Relaxed structures from a DFT study of chd adsorbed on Rh(111)

They can include metastable forms and reference structures, such as a clean host or a free molecule. Learned potentials proposed many of the starting structures, and made any amorphous part.

A slab (C6H8Rh64), relaxed in rev-vdW-DF2 with the first 32 atoms held:
78
Lattice="10.7803 0 0 -5.3901 9.336 0 0 0 25" pbc="T T F"
Rh 0 1.556 6
Rh 2.695 1.556 6
Rh 5.39 1.556 6
Rh 8.085 1.556 6
Rh -1.347 3.89 6
Rh 1.347 3.89 6
Rh 4.043 3.89 6
Rh 6.738 3.89 6
Rh -2.695 6.224 6
Rh 0 6.224 6
Rh 2.695 6.224 6
Rh 5.39 6.224 6
Rh -4.043 8.558 6
Rh -1.348 8.558 6
Rh 1.348 8.558 6
Rh 4.043 8.558 6
Rh 1.347 0.778 8.2
Rh 4.043 0.778 8.2
Rh 6.738 0.778 8.2
Rh 9.433 0.778 8.2
Rh 0 3.112 8.2
Rh 2.695 3.112 8.2
Rh 5.39 3.112 8.2
Rh 8.085 3.112 8.2
Rh -1.347 5.446 8.2
Rh 1.347 5.446 8.2
Rh 4.043 5.446 8.2
Rh 6.738 5.446 8.2
Rh -2.695 7.78 8.2
Rh 0 7.78 8.2
Rh 2.695 7.78 8.2
Rh 5.39 7.78 8.2
Rh -0.001 0.017 10.368
Rh 2.692 0.004 10.368
Rh 8.08 0.003 10.361
Rh -1.349 2.348 10.375
Rh 4.032 2.34 10.363
Rh 6.735 2.34 10.355
Rh 1.336 2.353 10.371
Rh -2.676 4.661 10.388
Rh -0.011 4.67 10.394
Rh 2.674 4.666 10.372
Rh 5.388 4.671 10.366
Rh -4.029 6.998 10.373
Rh -1.339 6.99 10.379
Rh 1.334 6.994 10.37
Rh 4.033 7.001 10.358
Rh -0.006 9.334 10.36
Rh -0.009 1.535 12.522
Rh 8.06 1.542 12.518
Rh 2.691 1.56 12.53
Rh 5.377 1.558 12.525
Rh 4.034 3.893 12.527
Rh 6.696 3.882 12.52
Rh -2.721 6.242 12.537
Rh 2.722 6.247 12.512
Rh 5.381 6.234 12.528
Rh -4.052 8.571 12.531
Rh -1.353 8.574 12.526
Rh 1.341 8.578 12.527
Rh 4.041 8.562 12.526
Rh 1.342 3.918 12.621
Rh 0.028 6.257 12.627
Rh -1.4 3.874 12.705
C 0.735 4.39 14.624
H -2.624 6.074 14.56
C -0.442 3.535 14.704
C 0.468 5.849 14.666
C -1.762 4.071 14.82
H -0.286 2.47 14.92
H 1.375 6.426 14.903
H 8.229 3.36 15.088
H 1.651 4.015 15.108
C -1.985 5.489 15.293
H -0.868 7.341 15.508
C -0.693 6.256 15.568
H -2.628 5.47 16.192
H -0.377 6.042 16.61

A slab (C6H8Rh64), relaxed in rev-vdW-DF2 with the first 32 atoms held:
78
Lattice="10.7803 0 0 -5.3901 9.336 0 0 0 25" pbc="T T F"
Rh 0 1.556 6
Rh 2.695 1.556 6
Rh 5.39 1.556 6
Rh 8.085 1.556 6
Rh -1.347 3.89 6
Rh 1.347 3.89 6
Rh 4.043 3.89 6
Rh 6.738 3.89 6
Rh -2.695 6.224 6
Rh 0 6.224 6
Rh 2.695 6.224 6
Rh 5.39 6.224 6
Rh -4.043 8.558 6
Rh -1.348 8.558 6
Rh 1.348 8.558 6
Rh 4.043 8.558 6
Rh 1.347 0.778 8.2
Rh 4.043 0.778 8.2
Rh 6.738 0.778 8.2
Rh 9.433 0.778 8.2
Rh 0 3.112 8.2
Rh 2.695 3.112 8.2
Rh 5.39 3.112 8.2
Rh 8.085 3.112 8.2
Rh -1.347 5.446 8.2
Rh 1.347 5.446 8.2
Rh 4.043 5.446 8.2
Rh 6.738 5.446 8.2
Rh -2.695 7.78 8.2
Rh 0 7.78 8.2
Rh 2.695 7.78 8.2
Rh 5.39 7.78 8.2
Rh 8.074 0.003 10.357
Rh -1.353 2.344 10.362
Rh 1.347 2.33 10.359
Rh 4.039 2.329 10.359
Rh 6.735 2.338 10.362
Rh -2.698 4.699 10.4
Rh -0.011 4.684 10.371
Rh 2.688 4.67 10.358
Rh 5.391 4.669 10.356
Rh -4.041 7.002 10.365
Rh -1.363 7.014 10.404
Rh 1.337 7.01 10.357
Rh 4.041 7.004 10.354
Rh -5.376 9.329 10.368
Rh -2.692 9.327 10.376
Rh -0.024 9.327 10.39
Rh -0.005 1.556 12.527
Rh 2.694 1.577 12.522
Rh 5.386 1.573 12.526
Rh 8.084 1.559 12.529
Rh -1.349 3.872 12.529
Rh 1.35 3.874 12.523
Rh 4.034 3.888 12.526
Rh 6.721 3.877 12.528
Rh 0.025 6.194 12.532
Rh 2.704 6.221 12.517
Rh 5.348 6.207 12.508
Rh -4.084 8.566 12.52
Rh 1.375 8.575 12.514
Rh 4.029 8.562 12.523
Rh -2.732 6.209 12.733
Rh -1.302 8.558 12.749
H 0.391 6.325 14.403
C -3.127 7.376 14.636
C -2.16 8.468 14.733
H -4.188 7.629 14.783
C -0.767 8.186 14.832
C -2.706 6.023 14.858
H 2.851 0.121 15.007
H 7.29 5.308 15.131
C -0.291 6.796 15.193
H -0.118 9.004 15.158
H -1.039 4.772 15.43
C -1.394 5.805 15.575
H 0.445 6.881 16.013
H -1.608 5.914 16.657

A slab (C6H8Rh64), relaxed in rev-vdW-DF2 with the first 32 atoms held:
78
Lattice="10.7803 0 0 -5.3901 9.336 0 0 0 25" pbc="T T F"
Rh 0 1.556 6
Rh 2.695 1.556 6
Rh 5.39 1.556 6
Rh 8.085 1.556 6
Rh -1.347 3.89 6
Rh 1.347 3.89 6
Rh 4.043 3.89 6
Rh 6.738 3.89 6
Rh -2.695 6.224 6
Rh 0 6.224 6
Rh 2.695 6.224 6
Rh 5.39 6.224 6
Rh -4.043 8.558 6
Rh -1.348 8.558 6
Rh 1.348 8.558 6
Rh 4.043 8.558 6
Rh 1.347 0.778 8.2
Rh 4.043 0.778 8.2
Rh 6.738 0.778 8.2
Rh 9.433 0.778 8.2
Rh 0 3.112 8.2
Rh 2.695 3.112 8.2
Rh 5.39 3.112 8.2
Rh 8.085 3.112 8.2
Rh -1.347 5.446 8.2
Rh 1.347 5.446 8.2
Rh 4.043 5.446 8.2
Rh 6.738 5.446 8.2
Rh -2.695 7.78 8.2
Rh 0 7.78 8.2
Rh 2.695 7.78 8.2
Rh 5.39 7.78 8.2
Rh 2.687 0.004 10.366
Rh 5.38 0.016 10.366
Rh 8.078 0.003 10.362
Rh 1.347 2.339 10.362
Rh 6.731 2.349 10.375
Rh 9.424 2.339 10.356
Rh 4.044 2.352 10.374
Rh -0.009 4.672 10.367
Rh 2.708 4.667 10.372
Rh 5.389 4.67 10.393
Rh 8.056 4.661 10.39
Rh -1.371 6.999 10.374
Rh 1.347 7.001 10.359
Rh 4.047 6.993 10.368
Rh 6.72 6.99 10.38
Rh 5.385 9.334 10.36
Rh 5.384 1.535 12.519
Rh 8.094 1.542 12.52
Rh -0.002 1.558 12.524
Rh 2.68 1.562 12.531
Rh -1.324 3.882 12.521
Rh 1.338 3.892 12.527
Rh -2.692 6.235 12.537
Rh -0.011 6.233 12.529
Rh 2.648 6.251 12.514
Rh -4.053 8.574 12.526
Rh -1.356 8.568 12.53
Rh 1.328 8.563 12.526
Rh 4.028 8.58 12.525
Rh 4.031 3.92 12.62
Rh 5.341 6.262 12.629
Rh 6.771 3.871 12.708
C 4.624 4.397 14.624
H -2.803 6.091 14.563
C 5.803 3.545 14.707
C 4.887 5.856 14.664
C 7.122 4.084 14.828
H 5.649 2.48 14.923
H 3.977 6.432 14.9
H 7.91 3.376 15.102
H 3.708 4.02 15.108
C 7.339 5.503 15.295
H 6.216 7.353 15.508
C 6.045 6.267 15.568
H -2.799 5.49 16.194
H 5.729 6.052 16.61
